Relaxed structures: Fm-3m HfO2(111) on Fm-3m Li2O(111)

3 cells of HfO2(111) on 4 of Li2O(111), with [11-2] along [10-1]; the film is strained by +4.6% and +4.6% in the plane and −4.8% along its normal. The learned potential PET-MAD placed the film on the substrate, for up to three pairs of terminations. DFT then relaxed up to 6 Å on each side of the interface, with the rest of the substrate held and the rest of the film rigid, and the same atoms of each slab alone.

The interface (21 Hf, 56 Li and 70 O atoms), relaxed in r2SCAN+rVV10:
147
Lattice="6.4555 0 0 -3.2277 5.5906 0 0 0 50.4" pbc="T T F"
Li 0.002 1.861 6.665
Li 3.23 1.861 6.665
Li -1.612 4.657 6.665
Li 1.616 4.657 6.665
O -1.611 2.794 7.293
O 1.616 2.794 7.293
O -3.225 5.589 7.293
O 0.003 5.589 7.293
Li 1.618 0.932 7.951
Li 4.846 0.932 7.951
Li 0.004 3.727 7.951
Li 3.232 3.727 7.951
Li 1.614 2.793 9.263
Li 4.842 2.793 9.263
Li 0 5.588 9.263
Li 3.228 5.588 9.263
O 1.619 0.931 9.92
O 4.846 0.931 9.92
O 0.005 3.726 9.92
O 3.232 3.726 9.92
Li 0.001 1.862 10.567
Li 3.229 1.862 10.567
Li -1.613 4.657 10.567
Li 1.615 4.657 10.567
Li 1.614 0.932 11.872
Li 4.842 0.932 11.872
Li 0 3.727 11.872
Li 3.228 3.727 11.872
O 0 1.864 12.531
O 3.228 1.864 12.531
O -1.614 4.659 12.531
O 1.614 4.659 12.531
Li 0 0 13.19
Li 3.228 0 13.19
Li -1.614 2.795 13.19
Li 1.614 2.795 13.19
Li 0 1.864 14.508
Li 3.228 1.864 14.508
Li -1.614 4.659 14.508
Li 1.614 4.659 14.508
O 0 0 15.166
O 3.228 0 15.166
O -1.614 2.795 15.166
O 1.614 2.795 15.166
Li 1.614 0.932 15.825
Li 4.842 0.932 15.825
Li 0 3.727 15.825
Li 3.228 3.727 15.825
Li 0 0 17.143
Li 3.228 0 17.143
Li -1.614 2.795 17.143
Li 1.614 2.795 17.143
O 1.614 0.932 17.802
O 4.842 0.932 17.802
O 0 3.727 17.802
O 3.228 3.727 17.802
Li 0 1.864 18.461
Li 3.228 1.864 18.461
Li -1.614 4.659 18.461
Li 1.614 4.659 18.461
Li 1.663 0.961 19.787
Li 4.793 0.958 19.783
Li 0 3.726 19.808
Li 3.226 3.675 19.775
O 3.224 1.868 20.416
O -1.639 4.671 20.445
O 0.005 1.842 20.461
O 1.64 4.668 20.453
Li 3.223 5.589 20.834
Li -1.613 2.801 21.13
Li 0.016 5.564 21.144
Li 1.606 2.824 21.153
Li 3.189 1.86 22.41
Li 0 1.868 22.528
Li -1.633 4.697 22.531
Li 1.685 4.649 22.645
O -1.593 2.775 23.01
O -0.039 5.583 23.017
O 1.623 2.797 23.092
Li -0.025 3.747 23.684
Li 4.633 0.981 23.903
O 3.201 5.538 23.958
Li 1.638 1.105 24.082
Li 3.488 3.558 24.055
O 4.338 0.59 25.653
O 4.164 3.711 25.9
O 1.031 1.682 26.025
Hf 3.009 5.569 26.081
Hf 3.147 1.901 26.731
Hf -0.146 3.565 26.91
O 1.908 3.906 27.086
O -0.68 5.45 27.392
O 5.157 2.012 27.51
O -3.181 5.571 28.507
O 2.849 2.007 28.724
O 0.143 3.539 28.913
Hf 2.248 3.939 29.3
Hf 2.065 0.024 29.416
Hf -0.964 1.774 29.5
O 4.302 0.067 30.011
O 4.286 3.752 30.039
O 0.923 1.559 30.197
O 5.36 1.845 31.57
O 2.132 3.708 31.57
O -1.096 5.572 31.57
Hf 1.057 1.846 32.218
Hf 4.285 3.709 32.218
Hf 1.057 5.573 32.218
O 3.208 1.844 32.865
O -0.02 3.707 32.865
O 3.208 5.571 32.865
O 1.056 1.845 34.34
O 4.284 3.708 34.34
O 1.056 5.572 34.34
Hf 3.209 1.846 34.987
Hf -0.018 3.709 34.987
Hf 3.209 5.573 34.987
O 5.36 1.844 35.635
O 2.132 3.707 35.635
O -1.095 5.571 35.635
O 3.208 1.845 37.109
O -0.02 3.708 37.109
O 3.208 5.572 37.109
Hf 5.361 1.846 37.757
Hf 2.134 3.709 37.757
Hf -1.094 5.573 37.757
O 1.056 1.844 38.405
O 4.284 3.707 38.405
O 1.056 5.571 38.405
O 5.361 1.842 39.894
O 2.133 3.706 39.894
O -1.095 5.569 39.894
Hf 1.048 1.844 40.544
Hf 4.276 3.708 40.544
Hf 1.048 5.571 40.544
O 3.21 1.842 41.215
O -0.018 3.705 41.215
O 3.21 5.569 41.215
O 1.057 1.843 42.618
O 4.285 3.706 42.618
O 1.057 5.57 42.618
Hf 3.204 1.835 43.28
Hf -0.024 3.699 43.28
Hf 3.204 5.562 43.28
O 5.362 1.845 43.982
O 2.135 3.709 43.982
O -1.093 5.572 43.982

The strained slab of Fm-3m HfO2(111) alone (21 Hf and 42 O atoms), relaxed in r2SCAN+rVV10:
63
Lattice="6.4555 0 0 -3.2277 5.5906 0 0 0 32" pbc="T T F"
O 4.529 0.387 6.783
O 1.027 1.626 7.33
O 4.16 3.573 7.325
Hf 3.227 1.623 7.787
Hf 3.006 5.467 7.763
Hf -0.197 3.352 8.074
O 1.792 3.891 8.488
O -0.689 5.326 8.525
O 5.247 1.655 8.721
O 2.918 1.819 9.846
O 3.339 5.343 9.851
O -0.065 3.473 10.123
Hf 2.171 3.652 10.568
Hf -1.098 5.506 10.587
Hf 5.402 1.717 10.774
O 1.048 5.502 11.24
O 4.21 3.481 11.324
O 0.963 1.578 11.364
O 5.318 1.684 12.801
O 2.091 3.547 12.801
O -1.137 5.411 12.801
Hf 1.016 1.685 13.449
Hf 4.244 3.548 13.449
Hf 1.016 5.412 13.449
O 3.167 1.683 14.096
O -0.061 3.546 14.096
O 3.167 5.41 14.096
O 1.015 1.684 15.571
O 4.242 3.547 15.571
O 1.015 5.411 15.571
Hf 3.168 1.685 16.218
Hf -0.06 3.548 16.218
Hf 3.168 5.412 16.218
O 5.319 1.683 16.866
O 2.091 3.546 16.866
O -1.137 5.41 16.866
O 3.166 1.684 18.34
O -0.061 3.547 18.34
O 3.167 5.411 18.34
Hf 5.32 1.685 18.988
Hf 2.092 3.548 18.988
Hf -1.136 5.412 18.988
O 1.015 1.683 19.636
O 4.243 3.546 19.636
O 1.015 5.41 19.636
O 5.319 1.681 21.125
O 2.091 3.545 21.125
O -1.136 5.408 21.125
Hf 1.007 1.683 21.775
Hf 4.234 3.547 21.775
Hf 1.007 5.41 21.775
O 3.168 1.681 22.446
O -0.059 3.545 22.446
O 3.168 5.408 22.446
O 1.016 1.682 23.849
O 4.244 3.546 23.849
O 1.016 5.409 23.849
Hf 3.163 1.674 24.511
Hf -0.065 3.538 24.511
Hf 3.163 5.402 24.511
O 5.321 1.684 25.213
O 2.093 3.548 25.213
O -1.135 5.411 25.213
